Relaxed structures from a DFT study of Nb on Mo's site beside a vacancy of Se in free-standing monolayer 2H-MoSe2

They can include metastable forms and reference structures, such as a clean host or a free molecule. Learned potentials proposed many of the starting structures, and made any amorphous part.

A slab (Mo35NbSe71, charge -1), relaxed in r2SCAN+rVV10:
107
Lattice="19.822 0 0 -9.911 17.1663 0 0 0 19" pbc="T T F"
Se -0.001 1.939 7.718
Se 3.294 1.927 7.877
Se 6.606 1.913 7.942
Se 13.216 1.914 7.943
Se 16.527 1.927 7.877
Se -1.669 4.764 7.86
Se 1.668 4.764 7.859
Se 4.961 4.773 7.936
Se 14.861 4.772 7.937
Se -3.309 7.629 7.936
Se 0 7.641 7.911
Se 3.309 7.629 7.936
Se -1.654 10.495 7.942
Se 1.654 10.495 7.942
Se -6.607 13.343 7.942
Se 6.607 13.343 7.943
Se 9.911 13.346 7.944
Se -3.303 13.35 7.946
Se 0 13.353 7.947
Se 3.303 13.35 7.947
Se -8.256 16.192 7.862
Se -4.947 16.211 7.923
Se -1.649 16.215 7.947
Se 1.649 16.215 7.947
Se 4.947 16.211 7.924
Se 8.255 16.192 7.863
Se 9.911 1.912 7.961
Se 8.26 4.77 7.965
Se 11.561 4.77 7.965
Se 6.609 7.63 7.963
Se 9.911 7.629 7.972
Se 13.212 7.63 7.963
Se -4.957 10.488 7.956
Se 4.956 10.488 7.956
Se 8.259 10.488 7.965
Se 11.563 10.488 7.965
Mo 3.285 0.022 9.537
Mo 16.537 0.022 9.538
Nb 0 0.104 9.484
Mo -1.561 2.841 9.457
Mo 1.56 2.841 9.457
Mo 0 5.692 9.521
Mo 6.601 0.003 9.593
Mo 9.911 0 9.609
Mo 13.221 0.003 9.594
Mo 4.927 2.863 9.576
Mo 8.25 2.859 9.614
Mo 11.572 2.859 9.615
Mo 14.894 2.863 9.577
Mo -3.288 5.706 9.574
Mo 3.288 5.706 9.574
Mo 6.598 5.719 9.613
Mo 9.911 5.72 9.626
Mo 13.223 5.719 9.613
Mo -4.947 8.577 9.611
Mo -1.65 8.575 9.585
Mo 1.649 8.575 9.585
Mo 4.946 8.577 9.611
Mo 8.256 8.583 9.625
Mo 11.565 8.583 9.625
Mo -6.603 11.447 9.613
Mo -3.302 11.444 9.605
Mo 0 11.442 9.6
Mo 3.301 11.444 9.605
Mo 6.603 11.447 9.613
Mo 9.911 11.449 9.616
Mo -8.261 14.312 9.583
Mo -4.96 14.311 9.593
Mo -1.653 14.307 9.603
Mo 1.653 14.307 9.603
Mo 4.96 14.311 9.594
Mo 8.261 14.312 9.584
Se 3.169 1.917 11.176
Se 16.652 1.917 11.177
Se -1.586 4.677 11.183
Se 1.586 4.676 11.183
Se 4.922 4.754 11.247
Se 14.899 4.754 11.248
Se -3.281 7.601 11.248
Se 0 7.582 11.215
Se 3.28 7.6 11.247
Se -4.992 16.239 11.226
Se 4.992 16.239 11.227
Se -8.284 16.284 11.212
Se 8.285 16.284 11.213
Se 6.567 1.907 11.251
Se 9.911 1.905 11.268
Se 13.255 1.907 11.252
Se 8.247 4.763 11.274
Se 11.574 4.763 11.275
Se 6.594 7.625 11.273
Se 9.911 7.63 11.282
Se 13.227 7.625 11.273
Se -4.948 10.489 11.266
Se -1.648 10.477 11.252
Se 1.647 10.477 11.253
Se 4.948 10.489 11.266
Se 8.256 10.501 11.274
Se 11.565 10.501 11.274
Se -6.616 13.374 11.254
Se -3.311 13.359 11.256
Se 0 13.35 11.258
Se 3.311 13.359 11.257
Se 6.616 13.374 11.255
Se 9.911 13.38 11.251
Se -1.663 16.216 11.257
Se 1.662 16.216 11.258

A slab (Mo35NbSe71, charge -1), relaxed in HSE06:
107
Lattice="19.6876 0 0 -9.8438 17.05 0 0 0 19" pbc="T T F"
Se 0.001 1.927 7.729
Se 3.272 1.917 7.886
Se 6.56 1.903 7.948
Se 13.126 1.902 7.946
Se 16.416 1.916 7.882
Se -1.657 4.731 7.866
Se 1.658 4.73 7.868
Se 4.927 4.741 7.943
Se 14.76 4.741 7.941
Se -3.287 7.577 7.94
Se 0 7.59 7.916
Se 3.286 7.577 7.941
Se -1.643 10.424 7.946
Se 1.643 10.424 7.946
Se -6.562 13.253 7.947
Se 3.281 13.261 7.95
Se 6.562 13.253 7.945
Se 9.844 13.255 7.948
Se -8.198 16.082 7.866
Se -4.914 16.103 7.929
Se 4.914 16.102 7.927
Se 8.198 16.081 7.865
Se 9.843 1.901 7.965
Se 8.204 4.739 7.969
Se 11.483 4.739 7.968
Se 6.565 7.579 7.966
Se 9.844 7.578 7.975
Se 13.123 7.579 7.966
Se -4.923 10.416 7.96
Se 4.922 10.416 7.959
Se 8.203 10.417 7.967
Se 11.485 10.417 7.967
Se -3.281 13.261 7.95
Se 0 13.264 7.951
Se -1.638 16.106 7.951
Se 1.637 16.106 7.95
Mo 3.264 0.024 9.539
Mo 16.423 0.024 9.535
Nb 0 0.098 9.483
Mo -1.552 2.825 9.456
Mo 1.552 2.824 9.459
Mo 0 5.654 9.52
Mo 6.557 0.004 9.591
Mo 9.844 0.001 9.605
Mo 13.131 0.004 9.589
Mo 4.895 2.847 9.577
Mo 8.194 2.842 9.612
Mo 11.493 2.842 9.611
Mo 14.792 2.846 9.574
Mo -3.266 5.667 9.572
Mo 3.266 5.667 9.573
Mo 6.555 5.682 9.611
Mo 9.844 5.683 9.622
Mo 13.133 5.682 9.61
Mo -4.914 8.519 9.607
Mo -1.638 8.517 9.583
Mo 1.638 8.518 9.583
Mo 4.914 8.519 9.607
Mo 8.201 8.525 9.621
Mo 11.487 8.525 9.621
Mo -6.559 11.369 9.609
Mo -3.279 11.367 9.602
Mo 0 11.365 9.596
Mo 3.279 11.367 9.602
Mo 6.558 11.369 9.609
Mo 9.844 11.371 9.611
Mo -8.205 14.214 9.581
Mo -4.927 14.215 9.591
Mo -1.642 14.211 9.6
Mo 1.642 14.211 9.599
Mo 4.926 14.214 9.59
Mo 8.205 14.213 9.58
Se 3.15 1.906 11.171
Se 6.524 1.895 11.243
Se 13.164 1.895 11.241
Se 16.538 1.904 11.168
Se -1.573 4.646 11.176
Se 1.575 4.647 11.177
Se 4.891 4.724 11.24
Se 14.797 4.723 11.239
Se -3.258 7.549 11.238
Se 0 7.53 11.206
Se 3.258 7.55 11.239
Se -1.637 10.406 11.242
Se 1.636 10.407 11.242
Se -6.572 13.283 11.244
Se -3.289 13.269 11.246
Se 0 13.26 11.247
Se 3.289 13.269 11.246
Se 6.571 13.283 11.243
Se 9.844 13.289 11.239
Se -4.958 16.129 11.219
Se -1.651 16.107 11.248
Se 1.652 16.107 11.247
Se 4.958 16.129 11.216
Se -8.226 16.171 11.206
Se 8.225 16.169 11.204
Se 9.844 1.894 11.257
Se 8.193 4.732 11.265
Se 11.495 4.732 11.264
Se 6.55 7.574 11.263
Se 9.844 7.579 11.271
Se 13.138 7.574 11.263
Se -4.915 10.418 11.256
Se 4.915 10.418 11.255
Se 8.2 10.43 11.263
Se 11.487 10.429 11.263

A slab (Mo35NbSe71, charge -2, net moment 1 μB), relaxed in r2SCAN+rVV10:
107
Lattice="19.822 0 0 -9.911 17.1663 0 0 0 19" pbc="T T F"
Se -0.001 1.966 7.72
Se 3.338 1.906 7.843
Se 16.484 1.905 7.844
Se 6.62 1.906 7.934
Se 13.202 1.906 7.935
Se -1.663 4.79 7.851
Se 1.662 4.79 7.851
Se 4.962 4.773 7.929
Se 14.859 4.773 7.929
Se -3.309 7.639 7.934
Se 0 7.647 7.913
Se 3.308 7.639 7.934
Se -1.653 10.497 7.947
Se 1.653 10.497 7.947
Se -3.301 13.348 7.949
Se 3.3 13.348 7.95
Se -6.61 13.351 7.949
Se 6.609 13.351 7.95
Se -8.264 16.204 7.879
Se -4.94 16.202 7.92
Se -1.645 16.208 7.944
Se 1.645 16.208 7.945
Se 4.94 16.202 7.921
Se 8.263 16.204 7.88
Se 9.911 1.907 7.955
Se 8.262 4.77 7.96
Se 11.559 4.77 7.96
Se 6.609 7.635 7.963
Se 9.911 7.635 7.973
Se 13.212 7.635 7.964
Se -4.957 10.493 7.961
Se 4.957 10.493 7.961
Se 8.26 10.497 7.972
Se 11.562 10.497 7.971
Se 0 13.35 7.95
Se 9.91 13.357 7.957
Mo 1.643 2.816 9.42
Mo 18.178 2.819 9.42
Mo 3.303 0.018 9.535
Mo 16.519 0.018 9.537
Nb 0.001 0.147 9.505
Mo -0.001 5.709 9.524
Mo 4.941 2.851 9.563
Mo 8.254 2.857 9.608
Mo 11.567 2.857 9.609
Mo 14.881 2.852 9.564
Mo -3.292 5.713 9.562
Mo 3.291 5.712 9.562
Mo 6.601 5.718 9.607
Mo 9.911 5.721 9.622
Mo 13.22 5.718 9.607
Mo -4.947 8.581 9.612
Mo -1.648 8.581 9.589
Mo 1.648 8.581 9.589
Mo 4.946 8.581 9.612
Mo 8.256 8.587 9.627
Mo 11.565 8.587 9.627
Mo -3.3 11.446 9.611
Mo 0 11.443 9.606
Mo 3.299 11.445 9.611
Mo -6.603 11.453 9.619
Mo 6.602 11.453 9.62
Mo 9.911 11.456 9.624
Mo -8.26 14.32 9.593
Mo -4.953 14.309 9.597
Mo -1.651 14.304 9.605
Mo 1.65 14.304 9.606
Mo 4.953 14.309 9.598
Mo 8.259 14.319 9.593
Mo -3.302 17.164 9.589
Mo 0 17.162 9.606
Mo 3.301 17.164 9.59
Se 3.194 1.905 11.182
Se 6.573 1.905 11.245
Se 13.248 1.905 11.245
Se 16.627 1.907 11.182
Se -1.6 4.658 11.157
Se 1.6 4.657 11.156
Se 4.921 4.748 11.232
Se 14.9 4.749 11.232
Se -3.281 7.598 11.246
Se 0 7.584 11.221
Se 3.28 7.597 11.246
Se -4.983 16.236 11.226
Se 4.982 16.236 11.227
Se -8.279 16.301 11.22
Se 8.28 16.3 11.22
Se 9.911 1.903 11.263
Se 8.248 4.761 11.268
Se 11.573 4.762 11.269
Se 6.593 7.622 11.27
Se 9.911 7.63 11.28
Se 13.228 7.622 11.27
Se -4.948 10.49 11.27
Se -1.648 10.478 11.259
Se 1.647 10.477 11.259
Se 4.947 10.49 11.27
Se 8.255 10.503 11.278
Se 11.566 10.503 11.279
Se -6.613 13.381 11.26
Se -3.308 13.359 11.261
Se 0 13.35 11.262
Se 3.307 13.358 11.262
Se 6.612 13.38 11.261
Se 9.911 13.39 11.259
Se -1.661 16.215 11.257
Se 1.66 16.215 11.258

A slab (Mo35NbSe71, charge -2, net moment 1 μB), relaxed in HSE06:
107
Lattice="19.6876 0 0 -9.8438 17.05 0 0 0 19" pbc="T T F"
Se 0 1.95 7.732
Se 3.318 1.892 7.847
Se 16.37 1.891 7.846
Se 6.575 1.893 7.938
Se 13.112 1.893 7.938
Se 4.93 4.74 7.934
Se 14.758 4.74 7.933
Se -1.651 4.762 7.854
Se 1.652 4.762 7.855
Se -3.286 7.588 7.937
Se 0 7.598 7.918
Se 3.286 7.588 7.938
Se -8.207 16.092 7.881
Se -4.906 16.091 7.925
Se -1.634 16.098 7.948
Se 1.634 16.097 7.948
Se 4.906 16.091 7.925
Se 8.206 16.088 7.881
Se 9.844 1.894 7.959
Se 8.206 4.737 7.963
Se 11.481 4.737 7.962
Se 6.565 7.582 7.966
Se 9.844 7.582 7.976
Se 13.123 7.582 7.966
Se -4.923 10.422 7.964
Se -1.642 10.426 7.95
Se 1.642 10.426 7.95
Se 4.924 10.421 7.964
Se 8.204 10.423 7.974
Se 11.484 10.423 7.973
Se -6.564 13.258 7.952
Se -3.278 13.257 7.952
Se 0 13.26 7.954
Se 3.278 13.257 7.953
Se 6.564 13.257 7.952
Se 9.843 13.263 7.96
Mo 1.64 2.803 9.418
Mo 18.049 2.804 9.418
Mo 3.281 0.015 9.534
Mo 16.407 0.016 9.534
Nb -0.001 0.133 9.501
Mo 0 5.674 9.523
Mo 4.909 2.832 9.562
Mo 8.199 2.838 9.605
Mo 11.488 2.838 9.604
Mo 14.778 2.832 9.56
Mo -3.271 5.676 9.558
Mo 3.271 5.676 9.559
Mo 6.558 5.679 9.603
Mo 9.844 5.681 9.617
Mo 13.129 5.679 9.602
Mo -4.914 8.523 9.607
Mo -1.638 8.524 9.585
Mo 1.638 8.524 9.586
Mo 4.914 8.523 9.608
Mo 8.201 8.527 9.622
Mo 11.487 8.528 9.621
Mo -6.559 11.373 9.614
Mo -3.278 11.368 9.606
Mo 0 11.366 9.602
Mo 3.278 11.367 9.607
Mo 6.559 11.373 9.615
Mo 9.844 11.375 9.618
Mo -8.203 14.219 9.589
Mo -4.919 14.211 9.593
Mo -1.64 14.207 9.602
Mo 1.639 14.207 9.602
Mo 4.92 14.21 9.593
Mo 8.202 14.218 9.589
Mo -3.279 17.048 9.586
Mo 0 17.046 9.602
Mo 3.278 17.048 9.586
Se -1.591 4.63 11.147
Se 1.592 4.63 11.147
Se 3.176 1.892 11.173
Se 6.53 1.892 11.235
Se 13.158 1.892 11.234
Se 16.511 1.894 11.172
Se 4.889 4.717 11.222
Se 14.799 4.717 11.221
Se -3.259 7.547 11.234
Se 0 7.536 11.212
Se 3.259 7.547 11.235
Se -1.637 10.407 11.248
Se 1.636 10.407 11.248
Se -6.568 13.288 11.248
Se 6.568 13.287 11.25
Se 9.844 13.296 11.246
Se -4.949 16.125 11.216
Se -1.649 16.105 11.247
Se 1.649 16.105 11.247
Se 4.949 16.125 11.216
Se -8.221 16.185 11.21
Se 8.22 16.182 11.21
Se 9.844 1.89 11.252
Se 8.193 4.729 11.258
Se 11.495 4.729 11.257
Se 6.55 7.57 11.259
Se 9.844 7.577 11.268
Se 13.138 7.57 11.258
Se -4.915 10.418 11.258
Se 4.915 10.418 11.259
Se 8.2 10.43 11.267
Se 11.488 10.43 11.267
Se -3.285 13.267 11.25
Se 0 13.26 11.251
Se 3.285 13.268 11.25

A slab (Mo35NbSe71, net moment 1 μB), relaxed in rev-vdW-DF2:
107
Lattice="19.8217 0 0 -9.9108 17.1661 0 0 0 19" pbc="T T F"
Se -0.001 1.934 7.71
Se -1.671 4.765 7.837
Se 1.671 4.766 7.835
Se 3.302 1.925 7.856
Se 6.607 1.913 7.924
Se 9.912 1.914 7.941
Se 13.215 1.913 7.927
Se 16.519 1.925 7.859
Se 4.963 4.772 7.913
Se 8.262 4.769 7.941
Se 11.561 4.769 7.943
Se 14.859 4.771 7.916
Se -3.31 7.629 7.913
Se 0 7.64 7.891
Se 3.31 7.63 7.911
Se 6.609 7.629 7.937
Se 9.911 7.629 7.949
Se 13.213 7.628 7.938
Se -4.958 10.489 7.936
Se -1.653 10.495 7.918
Se 1.654 10.496 7.918
Se 4.958 10.489 7.936
Se 8.262 10.488 7.943
Se 11.56 10.487 7.943
Se -6.603 13.342 7.916
Se 6.602 13.342 7.917
Se -3.304 13.353 7.927
Se 0.001 13.357 7.927
Se 3.304 13.353 7.929
Se 9.91 13.356 7.938
Se -8.263 16.198 7.872
Se -4.949 16.214 7.907
Se -1.647 16.217 7.926
Se 1.649 16.217 7.928
Se 4.949 16.215 7.911
Se 8.262 16.198 7.874
Mo 1.572 2.841 9.448
Mo 3.287 0.025 9.542
Mo 16.535 0.026 9.545
Nb 0 0.123 9.528
Mo -1.572 2.841 9.451
Mo 0 5.686 9.517
Mo 6.604 0.002 9.592
Mo 9.911 0.002 9.606
Mo 13.217 0.002 9.595
Mo 4.929 2.864 9.574
Mo 8.251 2.86 9.61
Mo 11.571 2.86 9.612
Mo 14.893 2.865 9.577
Mo -3.287 5.707 9.57
Mo 3.287 5.707 9.567
Mo 6.6 5.72 9.605
Mo 9.911 5.721 9.619
Mo 13.221 5.72 9.607
Mo -4.949 8.576 9.604
Mo -1.652 8.576 9.579
Mo 1.652 8.576 9.578
Mo 4.949 8.576 9.603
Mo 8.254 8.582 9.618
Mo 11.568 8.582 9.618
Mo -6.61 11.45 9.608
Mo -3.3 11.444 9.6
Mo 0 11.443 9.594
Mo 3.3 11.444 9.6
Mo 6.61 11.45 9.609
Mo 9.911 11.449 9.615
Mo -8.234 14.301 9.592
Mo -4.965 14.312 9.591
Mo -1.654 14.31 9.598
Mo 1.654 14.31 9.6
Mo 4.965 14.312 9.593
Mo 8.234 14.301 9.593
Se 3.174 1.921 11.194
Se 16.648 1.922 11.198
Se -1.592 4.678 11.191
Se 1.593 4.677 11.19
Se 0 7.579 11.223
Se -4.987 16.24 11.244
Se 4.987 16.24 11.247
Se -8.277 16.271 11.238
Se 8.279 16.27 11.239
Se 6.569 1.909 11.264
Se 9.91 1.908 11.281
Se 13.252 1.909 11.267
Se 4.925 4.758 11.257
Se 8.248 4.764 11.285
Se 11.572 4.765 11.286
Se 14.897 4.759 11.26
Se -3.282 7.602 11.258
Se 3.282 7.602 11.257
Se 6.594 7.623 11.283
Se 9.911 7.629 11.29
Se 13.228 7.624 11.284
Se -4.949 10.488 11.274
Se -1.646 10.476 11.263
Se 1.646 10.476 11.264
Se 4.948 10.487 11.274
Se 8.257 10.495 11.287
Se 11.565 10.495 11.287
Se -6.602 13.364 11.28
Se -3.31 13.358 11.267
Se 0 13.351 11.268
Se 3.309 13.358 11.268
Se 6.602 13.363 11.281
Se 9.911 13.377 11.263
Se -1.66 16.217 11.272
Se 1.659 16.216 11.274

A slab (Mo35NbSe71, charge -1), relaxed in rev-vdW-DF2:
107
Lattice="19.8217 0 0 -9.9108 17.1661 0 0 0 19" pbc="T T F"
Se 0 1.94 7.704
Se -1.668 4.765 7.848
Se 1.668 4.765 7.847
Se 3.294 1.927 7.864
Se 6.606 1.914 7.928
Se 9.911 1.912 7.946
Se 13.216 1.914 7.928
Se 16.527 1.927 7.865
Se 4.96 4.773 7.922
Se 8.26 4.77 7.949
Se 11.562 4.77 7.95
Se 14.862 4.773 7.923
Se -3.309 7.63 7.921
Se 0 7.641 7.898
Se 3.309 7.63 7.921
Se 6.609 7.631 7.947
Se 13.213 7.631 7.947
Se -4.956 10.488 7.941
Se -1.654 10.495 7.927
Se 1.654 10.495 7.927
Se 4.956 10.488 7.941
Se 8.259 10.489 7.949
Se 11.563 10.489 7.949
Se -6.607 13.344 7.927
Se 6.607 13.344 7.928
Se 9.911 13.348 7.93
Se -3.303 13.351 7.931
Se 0 13.354 7.932
Se 3.303 13.351 7.932
Se -8.257 16.193 7.85
Se -4.948 16.211 7.909
Se -1.649 16.215 7.932
Se 1.649 16.215 7.932
Se 4.948 16.211 7.91
Se 8.257 16.193 7.851
Se 9.911 7.63 7.956
Mo 3.284 0.021 9.54
Mo 16.538 0.021 9.541
Nb 0 0.105 9.488
Mo -1.56 2.842 9.46
Mo 1.56 2.842 9.459
Mo 0 5.692 9.525
Mo 6.601 0.003 9.594
Mo 9.911 0 9.609
Mo 13.221 0.003 9.594
Mo 4.927 2.863 9.578
Mo 8.249 2.859 9.615
Mo 11.572 2.86 9.615
Mo 14.894 2.863 9.579
Mo -3.286 5.708 9.576
Mo 3.286 5.708 9.575
Mo 6.598 5.72 9.613
Mo 9.911 5.721 9.625
Mo 13.223 5.72 9.613
Mo -4.946 8.578 9.611
Mo -1.65 8.576 9.587
Mo 1.65 8.576 9.587
Mo 4.946 8.578 9.611
Mo 8.256 8.584 9.624
Mo 11.566 8.584 9.624
Mo -6.603 11.448 9.613
Mo -3.301 11.444 9.606
Mo 0 11.442 9.6
Mo 3.301 11.444 9.606
Mo 6.603 11.448 9.613
Mo 9.911 11.45 9.615
Mo -8.259 14.314 9.585
Mo -4.96 14.311 9.594
Mo -1.653 14.307 9.603
Mo 1.653 14.307 9.604
Mo 4.96 14.311 9.595
Mo 8.259 14.314 9.585
Se 3.169 1.917 11.193
Se 16.653 1.918 11.194
Se -1.587 4.677 11.201
Se 1.587 4.677 11.201
Se 0 7.582 11.232
Se -4.992 16.239 11.243
Se 4.993 16.239 11.244
Se -8.285 16.284 11.23
Se 8.286 16.283 11.231
Se 6.567 1.907 11.267
Se 9.911 1.906 11.283
Se 13.255 1.907 11.268
Se 4.923 4.755 11.263
Se 8.248 4.764 11.289
Se 11.574 4.764 11.289
Se 14.899 4.755 11.263
Se -3.281 7.602 11.265
Se 3.28 7.601 11.264
Se 6.594 7.625 11.288
Se 9.911 7.631 11.296
Se 13.227 7.626 11.288
Se -4.948 10.49 11.282
Se -1.647 10.478 11.269
Se 1.647 10.478 11.269
Se 4.948 10.49 11.282
Se 8.256 10.501 11.289
Se 11.565 10.501 11.289
Se -6.616 13.375 11.27
Se -3.311 13.359 11.272
Se 0 13.351 11.273
Se 3.311 13.359 11.273
Se 6.616 13.374 11.271
Se 9.911 13.381 11.266
Se -1.663 16.217 11.273
Se 1.663 16.216 11.274

A slab (Mo35NbSe71, charge -2, net moment 1 μB), relaxed in rev-vdW-DF2:
107
Lattice="19.8217 0 0 -9.9108 17.1661 0 0 0 19" pbc="T T F"
Se -0.001 1.964 7.706
Se 3.334 1.908 7.831
Se 16.488 1.908 7.832
Se -1.665 4.782 7.839
Se 1.665 4.781 7.84
Se 6.619 1.906 7.919
Se 9.911 1.907 7.94
Se 13.203 1.906 7.92
Se 4.962 4.772 7.914
Se 8.262 4.77 7.944
Se 11.56 4.77 7.944
Se 14.859 4.772 7.914
Se -3.308 7.636 7.918
Se 0 7.641 7.898
Se 3.308 7.635 7.918
Se 6.609 7.634 7.948
Se 13.213 7.634 7.948
Se -4.957 10.493 7.945
Se -1.653 10.495 7.929
Se 1.653 10.495 7.929
Se 4.957 10.493 7.945
Se -3.3 13.347 7.931
Se 0 13.349 7.933
Se 3.301 13.347 7.932
Se -6.609 13.352 7.932
Se 6.609 13.352 7.933
Se 9.911 13.359 7.941
Se -8.266 16.207 7.866
Se -4.941 16.202 7.904
Se -1.645 16.207 7.927
Se 1.646 16.207 7.928
Se 4.942 16.203 7.905
Se 8.266 16.207 7.867
Se 9.911 7.635 7.957
Se 8.26 10.498 7.955
Se 11.562 10.497 7.955
Mo 1.638 2.812 9.427
Mo 18.184 2.815 9.427
Mo 3.302 0.02 9.536
Mo 16.52 0.02 9.537
Nb 0.001 0.15 9.511
Mo 0 5.7 9.524
Mo 4.941 2.85 9.565
Mo 8.254 2.856 9.609
Mo 11.568 2.856 9.609
Mo 14.881 2.851 9.565
Mo -3.291 5.711 9.564
Mo 3.291 5.71 9.564
Mo 6.601 5.717 9.607
Mo 9.911 5.72 9.621
Mo 13.22 5.718 9.607
Mo -4.946 8.58 9.611
Mo -1.648 8.579 9.588
Mo 1.648 8.579 9.588
Mo 4.946 8.58 9.611
Mo 8.256 8.588 9.625
Mo 11.566 8.588 9.625
Mo -3.299 11.445 9.609
Mo 0 11.441 9.603
Mo 3.299 11.445 9.609
Mo -6.602 11.454 9.618
Mo 6.602 11.454 9.618
Mo 9.911 11.458 9.622
Mo -8.257 14.323 9.593
Mo -4.952 14.309 9.595
Mo -1.651 14.303 9.603
Mo 1.651 14.303 9.603
Mo 4.952 14.309 9.596
Mo 8.257 14.322 9.593
Mo -3.302 17.163 9.588
Mo 0 17.161 9.605
Mo 3.302 17.163 9.589
Se 3.192 1.905 11.2
Se 16.629 1.906 11.2
Se -1.6 4.654 11.175
Se 1.6 4.653 11.174
Se 4.922 4.747 11.248
Se 14.9 4.748 11.249
Se 0 7.579 11.233
Se -4.984 16.237 11.24
Se 4.984 16.236 11.242
Se -8.279 16.302 11.237
Se 8.28 16.301 11.237
Se 6.572 1.903 11.261
Se 9.911 1.902 11.278
Se 13.249 1.904 11.261
Se 8.248 4.761 11.284
Se 11.574 4.761 11.284
Se -3.279 7.597 11.262
Se 3.279 7.596 11.262
Se 6.593 7.622 11.285
Se 9.911 7.63 11.294
Se 13.228 7.622 11.285
Se -4.947 10.49 11.283
Se -1.647 10.476 11.272
Se 1.647 10.476 11.273
Se 4.947 10.49 11.284
Se 8.256 10.505 11.292
Se 11.566 10.505 11.292
Se 0 13.349 11.275
Se -6.612 13.382 11.275
Se -3.307 13.358 11.275
Se 3.306 13.357 11.276
Se 6.612 13.381 11.276
Se 9.911 13.392 11.273
Se -1.661 16.214 11.271
Se 1.66 16.214 11.272
